Relaxed structures from a DFT study of the reaction Ti-O + H2O → Ti-OH + H-O of one molecule with one Ti-O bond in amorphous TiSi2O6

They can include metastable forms, forms that only their symmetry keeps from distorting, and reference structures, such as a clean host or a free molecule. Many lattices were held, and may come from another functional. Learned potentials proposed many of the starting structures, and made any amorphous part.

A cell of the film with the gas or its products, at a minimum along the reaction's path (2 H, 73 O, 24 Si and 12 Ti atoms), relaxed in r2SCAN+rVV10:
111
Lattice="11.8276 0.0643 -0.23 0.0642 11.7037 0.0183 -0.2289 0.0183 12.0015" pbc="T T T"
Si 2.613 9.769 -0.01
Ti 2.085 4.947 0.06
O 2.24 11.324 0.222
O 10.6 4.545 0.263
O 6.787 8.372 0.345
O 6.519 0.321 0.51
Ti 5.215 4.089 0.622
O 4.001 7.076 0.95
O 9.082 0.489 0.994
O 6.271 5.35 1.415
O 2.213 1.946 1.509
O 2.399 9.037 1.456
Si 1.894 0.367 1.622
Si 7.629 0.141 1.69
O 2.133 4.56 1.837
O 0.317 0.193 1.95
Ti 10.604 1.155 1.974
O 4.434 3.253 2.006
Ti 10.334 4.595 2.071
Si 3.589 8.15 2.106
Ti 6.808 8.774 2.088
Si 2.841 3.185 2.345
O 4.998 8.999 2.289
O 7.686 10.344 2.304
O 10.714 2.889 2.436
O 8.615 4.932 2.514
Si 7.184 5.656 2.734
O 2.921 11.457 2.788
O 7.344 1.192 2.893
O 7.407 7.267 2.883
O 11.414 5.651 3.079
O 10.047 0.504 3.583
O 3.238 7.59 3.578
O 5.176 0.218 3.933
O 2.656 2.985 3.924
O 6.437 5.139 4.079
Si 3.729 11.392 4.182
Si 6.468 1.138 4.258
O 11.024 8.179 4.625
O 0.554 1.566 4.664
O 6.121 2.636 4.718
Ti 11.183 6.369 4.735
O 3.721 9.896 4.781
O 0.496 10.533 4.817
Si 3.872 8.3 4.896
Ti 11.203 0.356 4.954
Si 2.057 1.998 5.046
O 5.441 7.902 5.142
O 2.98 0.681 5.233
Si 6.318 4.118 5.323
O 9.681 5.595 5.355
O 7.276 0.471 5.495
Si 11.609 9.428 5.476
O 10.382 10.375 6.06
O 3.071 7.704 6.189
O 7.622 4.266 6.289
O 5.007 4.418 6.255
O 0.573 6.079 6.292
O 2.049 2.769 6.433
O 6.506 9.873 6.385
Si 6.281 8.304 6.478
Si 9.109 4.814 6.659
O 10.906 1.028 6.771
O 7.706 7.6 6.765
Si 6.97 11.338 6.849
H 3.704 7.438 6.901
O 0.758 8.854 6.873
O 10.067 3.574 7.042
Ti 1.338 7.227 7.484
O 5.614 0.2 7.619
O 5.312 7.835 7.715
Ti 10.117 11.335 7.693
Si 4.774 4.098 7.839
O 8.295 11.286 7.769
O 9.142 5.847 7.926
Si 2.328 2.6 8.005
O 5.524 2.709 8.221
Si 8.366 7.226 8.231
Ti 10.901 2.546 8.28
O 3.231 3.918 8.336
O 2.906 6.611 8.303
O 3.28 1.316 8.353
Si 4.891 1.256 8.589
O 0.889 2.527 8.716
O 5.442 5.272 8.677
O 9.197 8.447 8.848
O 11.017 10.201 8.783
Si 5.62 6.828 8.966
H 2.81 6.031 9.071
O 0.48 7.244 9.099
O 10.128 1.013 9.183
O 7.186 7.011 9.313
O 10.466 3.553 9.742
Si 10.097 9.363 9.842
O 5.192 0.883 10.138
O 4.752 7.216 10.251
O 7.759 1.353 10.58
Si 0.567 7.75 10.636
O 9.379 10.543 10.727
O 10.915 8.363 10.818
O 1.536 9.048 10.841
Ti 9.378 0.678 10.868
Si 6.267 1.362 11.243
Si 11.005 3.44 11.265
O 0.788 3.647 11.46
O 3.579 4.613 11.579
O 1.094 6.547 11.58
O 3.954 9.62 11.587
O 5.953 2.866 11.744
O 10.582 1.917 11.79
Ti 4.855 8.073 11.793

A cell of the film after the reaction (2 H, 73 O, 24 Si and 12 Ti atoms), relaxed in r2SCAN+rVV10:
111
Lattice="11.8276 0.0643 -0.23 0.0642 11.7037 0.0183 -0.2289 0.0183 12.0015" pbc="T T T"
Si 2.616 9.765 -0.008
Ti 2.085 4.945 0.061
O 2.246 11.32 0.224
O 10.6 4.547 0.263
O 6.785 8.368 0.345
O 6.522 0.317 0.504
Ti 5.217 4.088 0.619
O 9.086 0.487 0.992
O 4.004 7.072 0.958
O 6.277 5.349 1.407
O 2.222 1.942 1.507
O 2.402 9.034 1.458
Si 1.898 0.365 1.622
Si 7.632 0.137 1.685
O 2.132 4.556 1.837
O 0.32 0.195 1.947
Ti 10.606 1.156 1.972
O 4.437 3.257 2.006
Ti 10.335 4.595 2.071
Si 3.591 8.149 2.112
Ti 6.808 8.772 2.088
Si 2.844 3.183 2.345
O 4.999 8.998 2.296
O 7.69 10.34 2.3
O 10.718 2.889 2.435
O 8.615 4.929 2.515
Si 7.184 5.654 2.73
O 2.921 11.454 2.791
O 7.345 1.189 2.887
O 7.407 7.265 2.881
O 11.412 5.652 3.08
O 10.049 0.505 3.582
O 3.238 7.59 3.584
O 5.179 0.213 3.93
O 2.659 2.982 3.923
O 6.433 5.137 4.072
Si 3.732 11.39 4.184
Si 6.47 1.135 4.253
O 11.019 8.18 4.624
O 0.557 1.562 4.663
O 6.123 2.633 4.71
Ti 11.178 6.37 4.737
O 3.722 9.895 4.786
O 0.494 10.53 4.818
Si 3.871 8.3 4.902
Ti 11.204 0.356 4.954
Si 2.061 1.996 5.046
O 2.985 0.681 5.234
O 5.438 7.899 5.152
Si 6.315 4.115 5.316
O 9.677 5.598 5.358
O 7.281 0.472 5.491
Si 11.603 9.428 5.476
O 10.378 10.377 6.059
O 5.001 4.41 6.245
O 3.066 7.706 6.194
O 7.617 4.265 6.284
O 0.571 6.08 6.292
O 2.05 2.77 6.432
O 6.51 9.876 6.38
Si 6.279 8.308 6.485
Si 9.103 4.813 6.659
O 10.907 1.029 6.77
O 7.701 7.6 6.772
Si 6.971 11.341 6.845
H 3.693 7.445 6.912
O 0.75 8.853 6.876
O 10.062 3.573 7.042
Ti 1.333 7.228 7.486
O 5.613 0.205 7.61
O 5.311 7.853 7.728
Ti 10.116 11.337 7.693
Si 4.773 4.1 7.831
O 8.294 11.291 7.769
O 9.133 5.842 7.93
Si 2.328 2.604 8.004
O 5.524 2.713 8.22
Si 8.363 7.223 8.236
Ti 10.901 2.548 8.279
O 3.232 3.922 8.332
O 2.904 6.62 8.307
O 3.281 1.319 8.353
Si 4.892 1.258 8.585
O 0.889 2.532 8.713
O 5.448 5.279 8.656
O 9.199 8.444 8.849
O 11.015 10.201 8.782
Si 5.62 6.831 8.968
H 2.816 6.076 9.101
O 0.477 7.243 9.102
O 10.131 1.014 9.184
O 7.184 7.015 9.322
O 10.465 3.555 9.742
Si 10.097 9.363 9.842
O 5.196 0.879 10.132
O 4.748 7.197 10.256
O 7.761 1.355 10.577
Si 0.566 7.75 10.639
O 9.378 10.543 10.725
O 10.914 8.364 10.82
O 1.536 9.046 10.843
Ti 9.38 0.678 10.868
Si 6.268 1.359 11.239
Si 11.004 3.441 11.265
O 0.787 3.646 11.459
O 3.579 4.612 11.579
O 1.095 6.547 11.581
O 3.956 9.61 11.586
O 5.95 2.861 11.74
O 10.582 1.918 11.79
Ti 4.855 8.063 11.795

A cell of the film with the gas or its products, at a minimum along the reaction's path (2 H, 73 O, 24 Si and 12 Ti atoms), relaxed in r2SCAN+rVV10:
111
Lattice="11.3747 0.2908 -0.1007 0.285 11.7383 -0.0142 -0.1017 -0.0138 11.7786" pbc="T T T"
O 7.773 3.142 0.013
O 10.375 3.784 0.076
O 11.218 8.799 0.22
O 2.3 9.516 0.196
Si 0.725 9.869 0.241
O 4.523 11.093 0.469
Si 3.853 9.609 0.62
O 9.595 1.332 0.659
Si 9.2 2.914 0.745
O 10.705 6.301 0.663
O 8.636 8.006 0.654
O 2.351 4.758 0.81
Ti 6.26 11.464 0.825
Si 10.233 7.797 0.993
O 4.293 3.125 1.62
O 6.405 7.492 1.566
O 0.378 10.686 1.585
Ti 10.297 0.468 2.089
O 6.172 1.231 2.087
Si 3.018 4.049 2.071
O 4.026 9.254 2.177
O 6.871 10.491 2.175
O 9.009 3.251 2.317
Ti 7.935 7.375 2.429
O 10.006 7.917 2.611
Si 5.416 2.571 2.659
O 1.85 3.141 2.707
O 11.277 1.665 2.942
O 8.208 5.669 2.864
O 6.47 3.738 2.973
O 3.532 5.169 3.126
O 9.236 11.555 3.1
Si 8.02 4.114 3.259
Ti 7.504 11.708 3.564
Si 1.123 2.145 3.726
Si 4.258 9.766 3.686
O 4.703 11.339 3.885
O 4.585 2.186 4.007
O 2.2 1.036 4.217
O 7.992 8.152 4.162
O 5.399 8.812 4.315
O 2.829 9.684 4.408
O 0.402 8.609 4.509
Si 3.764 0.929 4.602
O 7.215 1.483 4.628
Ti 10.156 8.117 4.573
O 8.38 3.802 4.81
Ti 3.485 5.68 4.86
O 7.292 10.551 4.938
O 0.5 2.964 4.973
Si 6.863 8.997 5.004
O 2.534 7.189 5.125
O 10.502 6.482 5.224
Si 1.863 8.66 5.191
Si 7.706 2.595 5.691
O 2.605 4.346 5.676
O 5.103 5.731 5.666
O 9.682 8.941 6.142
O 3.847 0.94 6.213
Si 1.306 3.556 6.24
O 6.76 8.474 6.522
O 6.481 3.219 6.553
O 8.772 1.918 6.727
O 1.727 9.236 6.7
Si 10.651 6.023 6.805
O 0.386 4.577 7.072
Ti 5.688 4.762 7.097
O 1.755 2.331 7.181
O 4.262 9.855 7.176
Si 2.864 1.196 7.487
O 9.253 5.64 7.462
O 11.226 7.376 7.579
Si 10.122 8.615 7.677
Si 2.725 9.98 7.731
Ti 5.744 9.104 7.877
O 2.394 11.559 7.866
O 4.15 4.334 8.043
H 2.887 5.844 8.047
H 1.644 6.86 7.987
O 2.618 6.784 8.105
O 6.748 5.63 8.192
Si 8.787 1.608 8.308
O 10.8 9.894 8.379
O 8.864 8.08 8.548
O 10.098 0.745 8.727
O 3.748 1.747 8.725
O 4.978 7.742 8.81
O 7.464 0.792 8.896
Ti 8.294 6.36 8.918
O 6.543 10.335 8.901
O 8.511 2.942 9.2
O 2.614 9.252 9.185
Si 4.059 3.25 9.253
Si 10.458 11.039 9.466
Ti 3.525 7.811 9.82
O 5.526 3.195 9.939
Si 7.452 11.14 10.003
O 9.351 5.658 10.222
O 9.027 10.725 10.154
Ti 7.081 2.384 10.258
O 2.907 3.73 10.264
O 7.046 7.193 10.341
O 0.599 4.944 10.553
O 2.856 6.37 10.694
O 0.229 10.707 10.705
Si 2.155 4.953 11.005
O 6.634 0.656 11.062
Si 10.539 5.229 11.206
O 6.912 10.088 11.338
O 4.552 8.563 11.395
Ti 6.682 8.22 11.636

A cell of the film after the reaction (2 H, 73 O, 24 Si and 12 Ti atoms), relaxed in r2SCAN+rVV10:
111
Lattice="11.3747 0.2908 -0.1007 0.285 11.7383 -0.0142 -0.1017 -0.0138 11.7786" pbc="T T T"
O 7.787 3.12 -0.021
O 10.401 3.805 0.015
O 2.287 9.489 0.181
Si 0.705 9.861 0.213
O 11.131 8.854 0.272
O 9.615 1.338 0.592
O 2.656 4.974 0.606
O 4.531 11.022 0.558
Si 9.232 2.925 0.688
O 10.783 6.315 0.672
O 8.602 7.888 0.651
Si 3.814 9.569 0.714
Ti 6.283 11.389 0.85
Si 10.208 7.782 1.009
O 4.407 3.185 1.466
O 0.427 10.743 1.54
O 6.369 7.428 1.595
Si 3.165 4.161 1.902
Ti 10.347 0.528 2.039
O 6.223 1.208 2.007
O 6.943 10.45 2.201
O 9.069 3.267 2.262
O 3.896 9.205 2.271
O 1.918 3.279 2.447
Si 5.49 2.582 2.523
Ti 7.905 7.351 2.457
O 9.982 7.944 2.625
O 11.338 1.812 2.747
O 6.543 3.73 2.889
O 8.261 5.661 2.89
O 3.651 5.217 3.029
O 9.31 11.627 3.111
Si 8.079 4.094 3.231
Si 1.198 2.296 3.503
Ti 7.568 11.675 3.569
O 4.616 2.228 3.841
Si 4.208 9.774 3.751
O 4.677 11.346 3.803
O 2.233 1.149 3.991
O 7.944 8.118 4.185
O 5.379 8.837 4.339
Si 3.776 0.992 4.432
O 2.81 9.723 4.546
O 7.16 1.462 4.597
Ti 10.143 8.124 4.58
O 0.434 8.551 4.671
O 0.607 3.121 4.765
O 8.411 3.73 4.777
Ti 3.601 5.69 4.785
O 7.327 10.526 4.945
Si 6.842 8.985 5.046
O 2.638 7.172 5.115
O 10.409 6.478 5.211
Si 1.915 8.607 5.309
O 2.713 4.373 5.605
Si 7.69 2.553 5.661
O 5.178 5.71 5.659
O 3.859 1.062 6.032
Si 1.357 3.639 6.101
O 9.591 8.951 6.121
O 6.485 3.208 6.528
O 6.691 8.44 6.555
O 8.722 1.832 6.7
Si 10.637 6.025 6.784
O 1.897 9.043 6.876
O 1.752 2.399 7.044
O 0.417 4.621 6.952
O 4.372 9.988 7.021
Ti 5.677 4.721 7.112
Si 2.83 1.226 7.27
O 9.27 5.585 7.486
O 2.295 11.597 7.466
O 11.164 7.39 7.553
Si 10.054 8.613 7.643
Si 2.86 10.098 7.653
Ti 5.614 9.015 7.899
O 4.199 4.23 8.145
O 6.737 5.601 8.19
Si 8.717 1.532 8.283
O 10.745 9.89 8.325
O 8.81 8.053 8.523
O 3.725 1.59 8.567
O 10.042 0.714 8.735
O 4.515 7.746 8.666
O 7.416 0.687 8.886
Ti 8.298 6.336 8.911
O 6.489 10.196 8.944
O 8.415 2.874 9.155
Si 4.031 3.025 9.232
H 0.964 7.359 9.193
O 3.006 9.776 9.229
H 3.752 5.561 9.305
Si 10.423 10.998 9.45
O 1.462 7.753 9.937
Ti 3.245 8.103 9.942
O 5.44 2.952 10.017
Si 7.424 11.024 9.998
O 3.228 5.931 10.055
O 2.808 3.397 10.229
O 9.422 5.733 10.221
O 9.005 10.638 10.15
Ti 7.061 2.271 10.281
O 6.952 7.165 10.284
O 0.68 4.947 10.546
O 0.214 10.676 10.665
Si 2.263 4.801 10.814
O 6.66 0.541 11.079
Si 10.607 5.265 11.195
O 6.884 9.979 11.365
O 4.458 8.468 11.498
Ti 6.633 8.13 11.643

A cell of the film with the gas or its products, at a minimum along the reaction's path (2 H, 73 O, 24 Si and 12 Ti atoms), relaxed in r2SCAN+rVV10:
111
Lattice="11.8276 0.0643 -0.23 0.0642 11.7037 0.0183 -0.2289 0.0183 12.0015" pbc="T T T"
O 10.867 1.853 -0.186
O 6.359 2.81 -0.082
Ti 5.098 7.865 -0.015
Ti 2.148 4.902 0.053
Si 2.767 9.754 0.172
O 10.517 4.488 0.292
O 2.431 11.32 0.354
O 6.576 0.233 0.532
O 6.8 8.218 0.499
Ti 5.269 4.021 0.696
O 9.15 0.419 1.056
O 3.993 7.006 1.196
O 6.239 5.375 1.451
O 2.208 1.95 1.568
O 2.493 9.05 1.638
Si 7.685 0.057 1.718
Si 1.948 0.364 1.716
O 2.168 4.558 1.84
O 0.366 0.129 1.972
Ti 10.657 1.087 2.061
O 4.456 3.21 2.075
Ti 10.236 4.502 2.088
Ti 6.857 8.694 2.225
Si 3.63 8.118 2.335
O 7.756 10.265 2.342
Si 2.855 3.189 2.386
O 10.754 2.841 2.469
O 5.066 8.918 2.523
O 8.51 4.764 2.573
Si 7.139 5.598 2.801
O 7.382 1.114 2.909
O 2.947 11.514 2.934
O 7.471 7.184 3.005
O 11.264 5.644 3.057
O 10.111 0.509 3.678
O 3.219 7.595 3.803
O 5.256 0.1 4.022
O 2.65 3.013 3.965
O 6.31 5.123 4.112
Si 6.514 1.101 4.272
Si 3.781 11.391 4.303
O 0.663 1.401 4.649
O 6.101 2.604 4.639
O 10.576 8.089 4.603
Ti 10.952 6.306 4.706
O 0.241 10.309 4.732
O 3.581 9.934 4.972
Ti 11.265 0.29 5.058
Si 2.094 1.999 5.081
Si 3.706 8.326 5.179
O 3.121 0.762 5.346
Si 6.174 4.06 5.32
O 9.49 5.469 5.321
Si 11.204 9.341 5.396
O 5.26 7.991 5.533
O 7.348 0.559 5.553
O 10.142 10.416 6.039
O 4.801 4.209 6.184
O 0.429 6.056 6.198
O 1.931 2.79 6.439
O 7.409 4.271 6.368
O 2.817 7.781 6.405
O 6.194 10.193 6.524
O 10.619 1.107 6.738
Si 8.904 4.825 6.691
H 2.056 11.301 6.683
Si 6.064 8.627 6.79
O 0.261 8.692 6.864
Si 6.869 11.59 6.942
O 7.507 7.919 6.981
O 1.183 11.48 7.071
O 9.861 3.62 7.157
Ti 1.282 7.289 7.228
O 5.644 0.771 7.613
H 0.993 10.748 7.683
Ti 9.941 11.393 7.681
Si 4.532 4.35 7.782
O 8.966 5.969 7.854
O 8.138 11.352 7.912
Si 2.194 2.77 8.018
O 2.967 4.203 8.226
O 5.008 5.814 8.155
O 5.237 8.398 8.181
Ti 10.771 2.561 8.305
Si 8.198 7.301 8.333
O 3.255 1.611 8.485
O 5.344 3.185 8.586
O 10.942 10.186 8.633
Si 4.867 1.63 8.733
O 0.752 2.631 8.704
Si 5.453 7.045 9.056
O 1.274 7.276 9.057
O 9.069 8.434 9.054
O 10.132 0.968 9.219
O 7.031 6.898 9.387
O 10.366 3.526 9.802
Si 10.205 9.316 9.799
O 5.225 1.044 10.201
O 4.62 7.057 10.42
O 11.171 8.223 10.486
O 7.832 1.251 10.64
Si 0.905 7.749 10.568
O 9.647 10.467 10.828
Ti 9.475 0.609 10.938
O 1.692 9.11 10.979
Si 6.356 1.343 11.32
Si 10.977 3.416 11.295
O 0.747 3.679 11.469
O 3.645 4.485 11.62
O 1.279 6.549 11.584
O 4.101 9.501 11.805

A cell of the film with the gas or its products, at a minimum along the reaction's path (2 H, 73 O, 24 Si and 12 Ti atoms), relaxed in r2SCAN+rVV10:
111
Lattice="11.8276 0.0643 -0.23 0.0642 11.7037 0.0183 -0.2289 0.0183 12.0015" pbc="T T T"
O 10.773 1.973 -0.168
Ti 2.105 4.955 0.084
Si 2.659 9.772 0.158
O 10.564 4.638 0.293
O 6.516 0.246 0.415
O 6.738 8.291 0.373
O 2.276 11.321 0.35
Ti 5.233 4.061 0.671
O 9.052 0.546 0.979
O 3.991 7.047 1.097
O 6.281 5.368 1.399
Si 7.6 0.118 1.631
O 2.211 1.956 1.553
O 2.433 9.028 1.604
Si 1.863 0.391 1.721
Ti 10.582 1.26 1.946
O 2.133 4.566 1.861
O 0.267 0.24 1.968
O 4.433 3.26 2.064
Ti 10.322 4.671 2.109
Ti 6.819 8.758 2.108
O 7.724 10.321 2.241
Si 3.62 8.131 2.266
O 10.795 2.979 2.424
Si 2.836 3.196 2.389
O 5.03 8.982 2.411
O 8.584 4.897 2.565
Si 7.168 5.661 2.741
O 7.199 1.145 2.811
O 7.438 7.264 2.9
O 2.835 11.484 2.928
O 11.34 5.749 3.147
O 9.915 0.699 3.553
O 3.268 7.56 3.721
O 2.639 2.977 3.961
O 5.105 0.189 4.064
O 6.354 5.186 4.056
Si 6.406 1.145 4.22
Si 3.647 11.383 4.325
O 0.499 1.567 4.623
O 6.086 2.666 4.601
O 10.652 8.251 4.593
O 0.196 10.578 4.724
Ti 11.031 6.47 4.798
Ti 11.044 0.475 4.928
O 3.576 9.887 4.92
Si 1.981 2.013 5.071
Si 3.738 8.278 5.114
Si 6.204 4.126 5.263
O 7.312 0.584 5.446
O 2.9 0.708 5.351
O 9.57 5.615 5.426
O 5.321 7.992 5.422
Si 11.227 9.532 5.375
O 10.076 10.537 5.992
O 4.827 4.311 6.112
O 7.452 4.311 6.297
O 0.46 6.377 6.309
O 2.895 7.654 6.316
O 1.854 2.833 6.421
O 6.36 10.139 6.456
Si 8.931 4.857 6.707
Si 6.131 8.585 6.687
O 10.827 1.112 6.776
O 0.353 8.993 6.816
Si 6.906 11.597 6.852
O 7.52 7.809 6.966
O 9.867 3.61 7.129
Ti 1.365 7.641 7.344
O 5.597 0.675 7.508
Si 4.568 4.351 7.713
Ti 10.001 11.44 7.687
O 8.184 11.497 7.836
Si 2.196 2.817 7.984
O 8.921 5.9 7.968
O 5.236 8.386 8.06
O 3.014 4.218 8.181
O 5.095 5.769 8.179
Ti 10.806 2.628 8.325
H 3.56 9.082 8.265
O 2.597 9.232 8.326
O 3.23 1.611 8.385
O 5.369 3.123 8.431
Si 8.184 7.272 8.368
Si 4.843 1.587 8.604
O 0.785 2.698 8.739
O 10.874 10.196 8.68
Si 5.441 7.067 9.011
O 9.037 8.439 9.05
O 0.941 7.264 9.115
O 10.146 1.042 9.225
H 2.378 9.435 9.253
O 6.993 6.978 9.436
O 10.375 3.615 9.799
Si 10.095 9.368 9.848
O 5.182 1.024 10.086
O 4.504 7.19 10.299
O 7.766 1.345 10.548
Si 0.714 7.752 10.636
O 11.023 8.332 10.67
O 9.488 10.558 10.803
Ti 9.387 0.7 10.906
O 1.603 9.102 10.949
Si 6.278 1.371 11.22
Si 10.959 3.521 11.306
O 0.744 3.705 11.485
O 3.603 4.576 11.625
O 1.143 6.586 11.666
O 3.991 9.59 11.732
O 6.011 2.844 11.826
Ti 4.802 7.984 11.88

A cell of the film with the gas or its products, at a minimum along the reaction's path (2 H, 73 O, 24 Si and 12 Ti atoms), relaxed in r2SCAN+rVV10:
111
Lattice="11.8276 0.0643 -0.23 0.0642 11.7037 0.0183 -0.2289 0.0183 12.0015" pbc="T T T"
O 6.388 2.813 -0.092
Ti 5.084 7.806 -0.066
Ti 2.183 4.915 0.033
O 10.574 4.529 0.243
Si 2.8 9.752 0.199
O 2.547 11.338 0.344
O 6.606 0.229 0.413
O 6.804 8.17 0.382
Ti 5.309 4.026 0.698
O 9.176 0.419 0.884
O 4.05 7.011 1.24
O 6.316 5.374 1.408
Si 7.726 0.06 1.594
O 2.268 1.987 1.56
Si 2.018 0.398 1.682
O 2.582 9.073 1.687
O 0.42 0.15 1.83
O 2.184 4.594 1.82
Ti 10.703 1.106 1.858
Ti 10.301 4.518 2.047
O 4.487 3.272 2.109
Ti 6.936 8.693 2.094
O 7.84 10.257 2.184
O 10.774 2.834 2.366
Si 2.88 3.24 2.39
Si 3.742 8.154 2.368
O 5.178 8.961 2.486
O 8.586 4.776 2.56
O 7.414 1.095 2.8
Si 7.215 5.621 2.753
O 7.564 7.206 2.911
O 2.975 11.545 2.923
O 11.329 5.604 3.083
O 10.093 0.439 3.436
O 3.409 7.642 3.861
O 5.278 0.222 3.999
O 2.624 3.09 3.966
O 6.386 5.178 4.073
Si 6.61 1.119 4.211
Si 3.817 11.472 4.296
O 0.63 1.427 4.444
O 10.895 8.195 4.438
O 6.318 2.648 4.602
Ti 11.092 6.391 4.689
O 0.502 10.475 4.809
Ti 11.188 0.355 4.856
O 3.731 10.008 4.947
Si 2.027 2.004 4.996
Si 3.862 8.426 5.224
O 3.1 0.833 5.3
Si 6.287 4.105 5.279
Si 11.411 9.438 5.326
O 7.464 0.498 5.438
O 9.59 5.721 5.415
O 5.394 8.112 5.677
O 10.279 10.489 5.889
O 4.882 4.218 6.1
O 0.589 6.117 6.163
O 7.503 4.382 6.332
O 1.71 2.689 6.39
O 2.897 7.924 6.418
O 10.801 1.143 6.599
Si 8.993 4.925 6.703
O 6.32 10.292 6.756
O 0.291 8.716 6.88
Si 7.102 11.692 6.944
Si 6.161 8.727 6.977
O 9.974 3.694 7.054
Ti 1.406 7.344 7.227
O 7.574 7.975 7.249
O 5.93 1.012 7.548
Ti 10.293 11.401 7.643
Si 4.447 4.413 7.654
H 11.052 9.039 7.845
O 8.417 11.505 7.833
Si 2.199 2.689 7.915
O 2.883 4.159 8.038
O 8.999 5.941 7.983
O 4.592 5.97 7.961
Ti 10.849 2.632 8.24
O 3.375 1.605 8.273
O 5.272 8.449 8.325
O 10.209 9.369 8.252
Si 4.973 1.746 8.616
O 5.3 3.354 8.558
Si 8.055 7.114 8.561
O 0.157 10.988 8.591
O 0.841 2.462 8.746
H 0.781 11.699 8.801
Si 5.251 6.976 9.007
O 10.163 1.109 9.136
O 1.292 7.354 9.052
O 6.758 6.452 9.27
O 10.483 3.639 9.714
O 8.662 8.052 9.736
Si 9.927 9.051 9.851
O 5.25 1.144 10.099
O 4.461 6.984 10.399
O 7.846 1.303 10.536
O 11.139 8.183 10.451
Si 0.893 7.775 10.576
O 9.658 10.479 10.584
Ti 9.475 0.631 10.791
O 1.626 9.128 11.073
Si 6.374 1.378 11.238
Si 11.024 3.462 11.231
O 0.804 3.671 11.453
O 3.684 4.49 11.627
O 1.285 6.548 11.553
O 10.625 1.914 11.713
O 4.104 9.446 11.759

A cell of the film after the reaction (2 H, 73 O, 24 Si and 12 Ti atoms), relaxed in r2SCAN+rVV10:
111
Lattice="11.8276 0.0643 -0.23 0.0642 11.7037 0.0183 -0.2289 0.0183 12.0015" pbc="T T T"
O 6.453 2.817 -0.106
Ti 2.205 4.864 0.021
Ti 5.054 7.813 -0.028
Si 2.737 9.731 0.194
O 10.58 4.456 0.269
O 6.64 0.227 0.444
O 2.435 11.303 0.361
O 6.761 8.181 0.451
Ti 5.318 3.979 0.684
O 9.195 0.405 1.017
O 3.989 6.984 1.231
O 6.246 5.346 1.46
O 2.18 1.936 1.565
Si 1.943 0.346 1.723
O 2.491 9.033 1.667
Si 7.784 11.745 1.673
O 2.212 4.533 1.802
O 0.373 0.076 1.981
O 4.479 3.136 2.031
Ti 10.654 1.013 2.116
Ti 10.265 4.461 2.064
Ti 6.856 8.685 2.171
O 7.775 10.241 2.257
Si 2.881 3.159 2.361
Si 3.642 8.113 2.361
O 10.699 2.795 2.465
O 8.547 4.779 2.542
O 5.076 8.918 2.518
Si 7.172 5.598 2.786
O 7.394 1.082 2.851
O 2.961 11.524 2.934
O 7.489 7.19 2.961
O 11.302 5.585 3.062
O 10.13 0.409 3.687
O 3.25 7.601 3.839
O 2.685 3.031 3.944
O 5.262 0.127 4.014
O 6.381 5.134 4.123
Si 6.555 1.085 4.236
Si 3.788 11.422 4.312
O 10.744 8.133 4.504
O 0.659 1.47 4.603
O 6.2 2.604 4.605
Ti 11.007 6.336 4.667
O 0.347 10.377 4.871
O 3.606 9.961 4.961
Ti 11.327 0.369 5.123
Si 2.108 2.023 5.057
Si 3.713 8.37 5.204
O 3.122 0.795 5.338
Si 6.265 4.046 5.311
O 9.496 5.633 5.328
Si 11.221 9.383 5.399
O 7.4 0.514 5.49
O 5.251 8.041 5.612
O 10.076 10.354 6.038
O 4.885 4.188 6.166
O 0.471 6.07 6.188
O 1.926 2.826 6.407
O 7.513 4.248 6.351
O 2.774 7.859 6.419
O 10.236 1.304 6.573
O 6.204 10.255 6.62
Si 8.968 4.903 6.681
Si 6.05 8.692 6.865
Si 6.963 11.64 6.935
O 0.17 8.683 6.95
O 10.058 3.81 7.129
O 7.482 7.958 7.055
Ti 1.287 7.278 7.246
O 0.37 11.674 7.216
H 1.064 11.006 7.314
O 5.779 0.911 7.567
Ti 10.069 11.515 7.573
Si 4.555 4.399 7.743
O 8.944 5.998 7.89
O 8.254 11.411 7.878
Si 2.231 2.804 7.976
H 11.446 9.414 7.983
O 4.947 5.905 8.05
Ti 10.818 2.609 8.246
O 2.984 4.248 8.168
O 5.219 8.46 8.256
O 3.324 1.665 8.425
Si 8.133 7.289 8.395
O 5.369 3.284 8.609
Si 4.94 1.707 8.689
O 0.79 2.669 8.675
O 10.97 9.98 8.669
Si 5.387 7.057 9.057
O 1.218 7.298 9.072
O 10.292 0.926 9.167
O 8.973 8.396 9.193
O 6.952 6.84 9.412
O 10.378 3.507 9.768
Si 10.157 9.217 9.899
O 5.305 1.093 10.144
O 4.53 7.007 10.405
O 7.931 1.278 10.586
Si 0.879 7.714 10.613
O 11.122 8.107 10.559
O 9.713 10.462 10.827
Ti 9.57 0.621 10.885
O 1.605 9.102 11.029
Si 6.445 1.363 11.26
Si 11.028 3.399 11.252
O 0.796 3.666 11.403
O 3.705 4.452 11.597
O 1.329 6.517 11.586
O 10.714 1.85 11.753
O 4.054 9.445 11.786
